Tetragonal CrMg6 from first principles

This crystal was derived from WZn6 (Fm-3m; itself a constructed crystal) by replacing Zn by Mg, then replacing W by V, then replacing V by Cr.

How was it computed?
VASP relaxed the cell in PBEsol, with PBE PAW potentials (Mg, Cr_pv), a 500 eV cutoff, Gaussian smearing of 0.1 eV. That geometry also served for the hybrid HSE06 (VASP). A copy was also relaxed with the machine-learned potential PET-OMat-S.

Computing times, on virtual CPUs of a shared AMD EPYC server
Method | k-points | One run
PBEsol (VASP) | 5×5×4 | not given
r2SCAN (VASP) | 5×5×4 | not given
MS1 (VASP) | 5×5×4 | not given
HSE06 (VASP) | 6×6×4 | not given
PET-OMat-S | n/a | under 1 s on 1 CPU
PBEsol+DMFT (w2dynamics) | 8×8×8 | 8.6 min on 8 CPUs
One run is the wall time to compute the 14-atom cell from scratch, at fixed geometry with those k-points, plus any analysis of its bands, orbitals and charges, which differs between methods. HSE06 (VASP) takes its exact exchange from every second k-point along each axis. DMFT's k-points and times are for primitive cells, which can have fewer atoms, and one run covers its bands and all the iterations of its loop.

A machine-learned potential finds that this structure, once disturbed, distorts and gains at least 7 meV per atom. The relaxed crystal lies within 0.1 Å of the higher symmetry Fm-3m. In a test of crystals so near a higher symmetry, about one in twenty had stopped over 1 meV per atom short of its minimum. HSE06 tends to make a metal's bands too wide and its moments too large, so a GGA is often nearer to measurement. The density of states is a broadened average over interpolated bands, and can be 20% or more from the value at the Fermi level itself. Bulk CrMg6 was computed with one antiparallel order, which can lower its symmetry. At its relaxed geometry under PBEsol, the parallel order ends about 140 meV per magnetic atom higher, and no other order was tried.

Where are the atoms?
The crystal is tetragonal, I4/mmm (No. 139), with a = 6.075 Å, c = 8.532 Å. Its sites are Mg 4c (0, 1/2, 0), 8f (1/4, 1/4, 1/4); Cr 2a (0, 0, 0).

What is known of its stability?
At 0 K, PBEsol finds it unstable, with imaginary vibration at the zone centre (down to 51i cm⁻¹). In PBEsol it is unstable against its elements.

What does the calculation predict?
Property | PBEsol | HSE06 | PET-OMat-S
Formation energy (eV/atom) | 0.285 | n/a | 0.252
Volume per atom (Å³) | 22.49 | n/a | 22.74
Bulk modulus (GPa) | 38 | n/a | 35
Density of states within 0.4 eV of E_F (states/eV per atom) | 0.48 | 0.32 | n/a
Shear modulus (GPa) | 26 | n/a | 20

It has no band gap in PBEsol, and the states at the Fermi level are mainly Cr d. It has none in HSE06 either. Dynamical mean-field theory (PBEsol+DMFT in w2dynamics; U = 4.5 eV and J = 0.7 eV on Cr d) describes the paramagnet at 600 K. Such results depend on U and J. The paramagnet is a metal whose carriers scatter strongly off the large moments of Cr, so no mass enhancement is given. It has unscreened d moments of up to 3.7 μB.